Relaxed surfaces of ZnSiAs2 (P-42c)

Miller indices refer to the conventional cell with roughly a = 5.6 Å, c = 10.9 Å. A slab's termination, or an adsorbate's site, needn't be the most stable one. Unless it was free, the lattice is the bulk crystal's, which may come from another functional.

A (110) slab (24 As, 12 Si and 12 Zn atoms), relaxed in r2SCAN+rVV10 with the first 16 atoms held:
48
Lattice="7.8871 0 0 0 10.9225 0 0 0 23.8573" pbc="T T F"
As 0.047 1.359 10.936
As 3.897 1.359 10.914
Si 1.972 2.731 10.925
Zn 5.915 2.731 10.925
As 3.991 6.82 10.914
As 7.84 6.82 10.936
Zn 1.972 8.192 10.925
Si 5.915 8.192 10.925
As 1.96 4.103 12.85
As 5.927 9.564 12.85
Si 0 0 12.897
Zn 3.944 0 12.897
As 5.927 4.103 12.944
Si 0 5.461 12.897
Zn 3.944 5.461 12.897
As 1.96 9.564 12.944
As 7.821 1.343 6.63
As 0.066 6.804 6.63
As 4.056 1.072 6.879
As 3.832 6.533 6.879
Zn 2.007 2.34 7.386
Si 5.961 2.318 7.442
Si 1.926 7.78 7.442
Zn 5.88 7.801 7.386
Zn 7.816 0.132 8.806
Zn 0.071 5.593 8.806
As 5.972 4.14 8.885
As 1.915 9.601 8.885
As 2 4.117 9.016
Si 3.972 5.429 8.962
As 5.887 9.578 9.016
Si 3.915 10.89 8.962
As 0 1.368 14.869
As 3.983 1.406 14.867
Si 5.952 2.727 14.888
As 0 6.829 14.869
As 3.904 6.868 14.867
Si 1.935 8.188 14.888
Zn 1.975 2.844 14.985
Zn 5.912 8.306 14.985
Si 3.806 5.056 16.327
Si 4.081 10.517 16.327
Zn 0.074 5.05 16.466
Zn 7.813 10.511 16.466
As 5.814 3.942 16.906
As 2.073 9.403 16.906
As 2.06 3.959 17.245
As 5.827 9.42 17.245

A (103) slab (64 As, 32 Si and 32 Zn atoms), relaxed in r2SCAN+rVV10:
128
Lattice="11.154 0 0 0 19.9807 0 0 0 26.1348" pbc="T T F"
As 1.383 3.385 7.139
As 9.681 13.283 7.363
As 4.803 12.633 7.581
As 7.559 3.126 7.661
As 3.96 17.008 7.825
Si 1.873 1.211 7.882
As 9.837 17.414 7.924
As 1.138 7.025 7.963
As 7.004 7.165 7.979
Si 10.409 11.174 8.004
Zn 5.241 14.983 8.077
Zn 10.917 15.258 8.087
Si 2.453 5.11 8.283
Zn 0.325 19.19 8.413
Si 8.194 5.183 8.488
Zn 8.373 9.35 8.541
As 9.16 1.419 8.559
As 1.518 11.044 8.629
As 6.723 11.403 8.737
Zn 5.226 18.774 8.765
As 4.031 0.997 8.866
Zn 2.453 8.828 8.861
Zn 5.579 2.879 9.142
Zn 11.093 2.774 9.172
Si 8.299 13.102 9.244
Si 3.072 12.836 9.269
As 1.629 14.757 9.506
As 4.33 4.905 9.612
As 7.123 15.108 9.571
As 10.031 4.876 9.825
Si 2.934 16.708 9.883
Si 8.602 16.957 9.87
Si 5.681 6.881 9.961
Si 0.061 6.879 10.108
As 7.094 18.76 10.312
As 4.28 8.728 10.414
As 1.566 18.62 10.446
As 9.788 8.718 10.501
Si 8.293 0.802 10.704
Zn 0.112 10.658 10.696
Zn 5.711 10.664 10.781
Si 2.901 0.551 10.9
As 1.424 2.431 11.122
As 9.727 12.53 11.088
As 6.823 2.569 11.231
As 4.28 12.531 11.28
Zn 0.118 14.416 11.424
Zn 5.72 14.532 11.53
Zn 2.808 4.439 11.571
Zn 8.318 4.471 11.566
As 9.803 16.362 11.841
As 6.951 6.444 11.916
As 4.203 16.412 11.867
As 1.483 6.481 11.956
Zn 5.696 18.269 12.233
Zn 0.006 18.284 12.271
Si 2.911 8.345 12.358
Si 8.418 8.281 12.387
As 9.745 0.271 12.554
As 1.515 10.279 12.646
As 7.061 10.206 12.705
As 4.299 0.21 12.761
Si 11.132 2.125 12.975
Si 8.455 12.095 13.026
Si 2.878 12.172 13.109
Si 5.555 2.161 13.16
As 9.876 4.077 13.374
As 1.484 14.061 13.43
As 7.092 13.988 13.488
As 4.168 4.015 13.581
Si 2.841 15.986 13.748
Si 8.488 15.923 13.777
Zn 0.119 5.998 13.901
Zn 5.583 5.983 13.864
As 1.374 17.823 14.219
As 7.06 17.786 14.179
As 4.226 7.905 14.294
As 9.78 7.855 14.268
Zn 0.143 9.735 14.605
Zn 2.741 19.796 14.569
Zn 8.385 19.828 14.563
Zn 5.695 9.851 14.711
As 1.246 1.717 14.904
As 9.857 11.736 14.855
As 7.001 1.855 15.013
As 4.15 11.737 15.046
Si 8.478 3.735 15.235
Si 2.716 3.485 15.431
Zn 0.134 13.603 15.354
Zn 5.689 13.609 15.439
As 4.211 15.549 15.633
As 7.143 5.647 15.688
As 9.857 15.539 15.721
As 1.517 5.507 15.823
Si 5.638 17.388 16.027
Si 0.104 17.386 16.174
Si 3.025 7.31 16.264
Si 8.511 7.559 16.251
As 4.454 19.391 16.31
As 9.907 19.362 16.523
As 1.546 9.159 16.564
As 7.206 9.51 16.629
Si 2.722 11.165 16.89
Si 8.649 11.431 16.866
Zn 0.002 1.408 16.993
Zn 5.516 1.513 16.963
As 9.608 3.29 17.269
Zn 8.03 15.439 17.273
Zn 10.803 5.493 17.37
As 1.146 12.864 17.398
As 7.095 13.223 17.505
As 3.583 2.867 17.576
Zn 2.796 14.918 17.594
Si 2.617 19.084 17.647
Zn 5.902 5.077 17.721
Si 8.03 19.157 17.852
Zn 5.34 9.009 18.048
Zn 10.818 9.284 18.058
Si 4.832 13.093 18.13
As 4.26 6.853 18.211
As 1.427 17.102 18.156
As 6.715 17.242 18.171
Si 7.45 3.075 18.253
As 9.537 7.259 18.309
As 1.982 1.161 18.474
As 10.38 11.634 18.554
As 4.104 10.984 18.772
As 6.96 0.902 18.996

A (102) slab (24 As, 12 Si and 12 Zn atoms), relaxed in r2SCAN+rVV10 with the first 16 atoms held:
48
Lattice="5.577 0 0 0 15.6113 0 0 0 23.7528" pbc="T T F"
Si 2.788 1.665 10.896
As 1.436 3.63 10.874
Si 2.788 5.568 10.896
As 1.436 7.506 10.918
Si 2.788 9.471 10.896
As 1.369 11.388 10.92
Zn 2.788 13.373 10.896
As 1.369 15.359 10.872
Zn 0 3.576 12.847
As 4.141 5.55 12.834
Zn 0 7.478 12.847
As 4.208 9.455 12.813
Si 0 11.381 12.847
Zn 0 15.284 12.847
As 4.141 1.601 12.86
As 4.208 13.308 12.881
As 1.276 3.824 6.571
As 1.323 7.586 6.675
As 1.436 11.481 6.708
As 1.181 15.27 6.847
Zn 2.36 1.786 7.374
Si 2.353 5.613 7.456
Si 2.379 9.496 7.494
Si 2.45 13.425 7.554
Zn 0.14 3.64 8.805
As 4.205 1.711 8.942
Zn 0.033 7.524 8.894
Zn 0.093 11.412 8.852
As 4.285 13.401 8.943
Si 0.001 15.403 8.918
As 4.155 5.556 8.956
As 4.153 9.508 8.955
As 1.445 3.504 14.814
Si 2.768 5.452 14.791
As 1.438 7.43 14.805
As 1.391 11.388 14.782
As 1.452 15.268 14.777
Si 2.853 1.578 14.882
Zn 2.874 9.427 14.907
Si 2.821 13.316 14.864
Si 5.187 7.472 16.213
Zn 5.196 3.518 16.329
Zn 5.162 15.16 16.319
Zn 5.158 11.396 16.358
As 3.985 5.571 16.805
As 3.96 1.572 16.897
As 4.161 9.296 17.028
As 3.794 13.262 16.955

A (211) slab (40 As, 20 Si and 20 Zn atoms), relaxed in r2SCAN+rVV10 with the first 28 atoms held:
80
Lattice="12.264 0 0 5.0722 11.3924 0 0 0 25.7553" pbc="T T F"
As 14.127 5.366 10.924
As 10.523 11.058 10.945
Si 10.996 1.93 11.225
Zn 7.4 7.626 11.225
As 10.431 4.233 11.484
As 6.843 9.95 11.491
Si 7.296 0.847 11.833
Si 3.7 6.543 11.833
As 6.696 3.117 12.11
As 15.357 8.808 12.132
Zn 12.264 5.46 12.441
Si 8.668 11.156 12.441
As 3.001 2.048 12.786
As 11.677 7.765 12.793
Zn 8.564 4.378 13.049
Zn 4.968 10.074 13.049
As 11.591 1.035 13.355
As 7.987 6.727 13.376
Zn 4.864 3.295 13.657
Si 13.532 8.991 13.657
As 4.307 5.619 13.922
As 12.968 11.294 13.915
Si 1.164 2.212 14.265
Si 9.832 7.908 14.265
As 9.233 10.178 14.542
As 12.821 4.477 14.563
Zn 9.728 1.129 14.872
Si 6.132 6.825 14.872
As 6.749 0.418 6.997
As 2.894 6.2 7.158
Si 2.883 3.986 7.747
As 11.571 5.21 7.69
Si 11.635 9.708 7.748
As 8.025 10.764 7.805
Zn 12.875 3.236 7.997
Si 9.407 9.006 8.195
As 4.474 9.79 8.172
As 7.895 4.182 8.283
Zn 8.185 1.757 8.457
Zn 4.537 7.442 8.456
Zn 4.939 0.56 8.682
Si 13.404 6.269 8.774
As 4.429 2.906 9.046
As 13.074 8.586 9.142
Si 9.873 5.043 9.319
Si 6.214 10.71 9.363
As 12.798 1.617 9.707
As 9.273 7.328 9.771
Zn 15.067 9.8 9.902
Si 6.236 4.115 9.988
As 9.169 0.666 10.371
As 5.549 6.365 10.359
Zn 2.417 2.976 10.599
Zn 11.133 8.715 10.663
As 9.154 3.444 15.085
As 5.617 9.114 15.122
Zn 14.725 5.646 15.583
Zn 11.137 11.333 15.571
As 5.536 2.358 15.85
As 14.201 8.061 15.808
Si 10.9 4.646 16.102
Zn 7.463 10.163 16.331
As 1.899 1.318 16.356
As 10.451 7.047 16.406
Si 7.408 3.627 16.61
Si 16.154 9.13 16.69
Si 3.521 3 16.836
As 10.589 0.048 16.952
As 6.7 5.816 16.955
Zn 12.224 8.7 16.983
Zn 12.09 1.922 17.455
Zn 8.328 7.538 17.55
Si 8.518 0.544 17.758
As 2.719 4.759 17.964
Zn 4.594 6.246 18.05
As 11.64 10.785 17.982
As 10.856 3.768 18.341
As 8.532 2.785 18.577
As 7.205 9.325 18.618
As 4.81 8.536 18.777

A (110) slab (48 As, 24 Si and 24 Zn atoms), relaxed in r2SCAN+rVV10:
96
Lattice="7.8871 0 0 0 21.8451 0 0 0 25.7935" pbc="T T F"
As 7.696 1.485 6.509
As 0.082 6.739 6.574
As 3.828 6.463 6.864
As 3.896 1.076 6.964
Zn 5.896 7.742 7.329
Si 5.817 2.322 7.428
Si 1.926 7.736 7.416
Zn 1.881 2.376 7.453
Zn 7.238 21.735 8.263
As 5.69 15.117 8.499
Si 3.959 11.209 8.554
Zn 0.085 5.569 8.741
As 2.101 9.614 8.743
As 5.793 9.612 8.845
As 5.977 4.133 8.864
As 1.961 15.05 8.888
As 5.401 20.322 8.918
Si 3.97 5.418 8.964
As 2.006 4.107 9.125
Si 3.741 0.184 9.164
Zn 0.02 10.622 9.176
Zn 7.69 16.111 9.346
Si 3.953 16.172 9.478
As 1.437 21.269 9.53
Zn 5.749 13.827 10.674
As 7.83 6.824 10.84
Zn 1.955 8.217 10.813
Si 5.911 8.217 10.766
As 3.825 12.34 10.762
As 7.818 12.405 10.793
Si 1.916 13.713 10.833
Zn 6.147 2.731 10.871
As 3.991 6.844 10.873
As 0.37 1.207 10.983
As 3.804 17.948 11.001
As 7.731 17.86 10.977
Si 5.817 19.258 11.007
As 4.075 1.494 11.083
Si 2.148 2.832 11.1
Zn 1.756 19.338 11.058
As 5.847 9.609 12.654
Zn 3.879 11.026 12.735
Si 7.777 10.952 12.702
As 1.903 9.653 12.806
As 5.838 15.127 12.796
As 6.106 4.072 12.93
Zn 4.125 5.485 12.857
Si 0.09 5.556 12.861
As 1.781 14.994 12.863
Zn 3.763 16.408 12.937
Si 7.797 16.479 12.933
As 2.049 4.204 12.998
As 5.984 20.576 12.987
Si 0.11 0.029 13.091
Zn 4.008 0.104 13.058
As 2.04 20.531 13.14
Zn 6.131 8.416 14.735
As 3.812 12.417 14.711
Si 5.739 13.754 14.694
As 0.156 6.937 14.817
As 4.083 7.026 14.793
Si 2.07 8.336 14.787
As 7.517 12.129 14.811
Zn 1.741 13.654 14.923
As 3.896 17.767 14.921
As 4.062 1.417 15.031
As 0.069 1.482 15
Si 5.971 2.79 14.96
As 0.057 17.746 14.954
Si 1.976 19.14 15.028
Zn 5.932 19.14 14.981
Zn 2.138 2.904 15.12
Si 3.934 5.249 16.315
As 6.45 10.346 16.263
Zn 0.197 5.189 16.448
Si 4.146 11.106 16.629
Zn 7.867 21.544 16.618
As 5.881 15.029 16.669
Si 3.917 16.341 16.83
As 5.926 4.128 16.905
As 2.486 9.399 16.876
As 1.91 15.055 16.93
As 2.094 20.534 16.948
Zn 7.802 16.491 17.052
As 5.786 20.536 17.051
Si 3.928 0.287 17.24
As 2.197 4.194 17.295
Zn 0.649 10.812 17.53
Zn 6.006 13.299 18.341
Si 2.07 13.245 18.366
Si 5.961 18.659 18.378
Zn 1.991 18.665 18.464
As 3.991 11.998 18.83
As 4.059 17.386 18.929
As 7.805 17.661 19.22
As 0.191 12.407 19.284

A (100) slab (32 As, 16 Si and 16 Zn atoms), relaxed in r2SCAN+rVV10:
64
Lattice="5.577 0 0 0 21.8451 0 0 0 25.094" pbc="T T F"
Si 2.602 3.056 6.745
Zn 0.82 4.574 7.391
Zn 2.494 8.982 7.714
Zn 5.485 21.792 7.775
As 1.23 11.121 7.948
As 4.516 15.707 8.168
As 1.545 1.478 8.339
As 4.14 4.16 8.251
As 0.872 17.374 8.328
As 3.815 20.234 8.254
As 1.562 6.845 8.361
As 4.711 9.784 8.576
Zn 5.52 2.735 9.726
Si 2.766 16.453 9.703
Si 5.347 19.045 9.686
Si 2.714 21.791 9.717
Si 3.006 5.531 9.782
Si 2.787 10.857 9.832
Zn 5.216 14.118 9.817
Si 0.242 8.116 9.882
As 1.169 20.496 10.997
As 1.47 4.161 11.108
As 4.149 12.366 11.131
As 1.5 14.961 11.123
As 4.096 1.331 11.152
As 4.37 6.84 11.208
As 4.02 17.801 11.175
As 1.556 9.488 11.289
Zn 5.485 16.33 12.421
Zn 2.527 19.15 12.43
Si 2.771 2.747 12.478
Zn 0.058 10.955 12.505
Zn 5.519 0.032 12.589
Si 2.806 13.67 12.616
Zn 0.092 5.408 12.673
Zn 3.05 8.227 12.664
As 4.021 20.411 13.805
As 1.557 6.878 13.919
As 1.481 12.254 13.942
As 1.207 17.763 13.886
As 1.428 1.444 13.963
As 4.077 4.038 13.971
As 4.107 15.084 13.986
As 4.408 9.573 14.097
Si 5.335 19.039 15.212
Zn 0.361 3.195 15.277
Si 2.571 16.453 15.312
Si 2.79 21.779 15.262
Si 2.811 5.531 15.391
Si 0.23 8.122 15.408
Si 2.863 10.868 15.377
Zn 0.057 13.657 15.368
As 0.866 20.707 16.518
As 4.015 17.768 16.733
As 4.705 6.451 16.766
As 1.762 9.312 16.84
As 4.032 12.4 16.755
As 1.437 15.082 16.843
As 1.061 4.784 16.926
As 4.347 0.198 17.146
Zn 0.092 10.87 17.319
Zn 3.083 19.905 17.38
Zn 4.757 15.496 17.703
Si 2.975 13.979 18.349
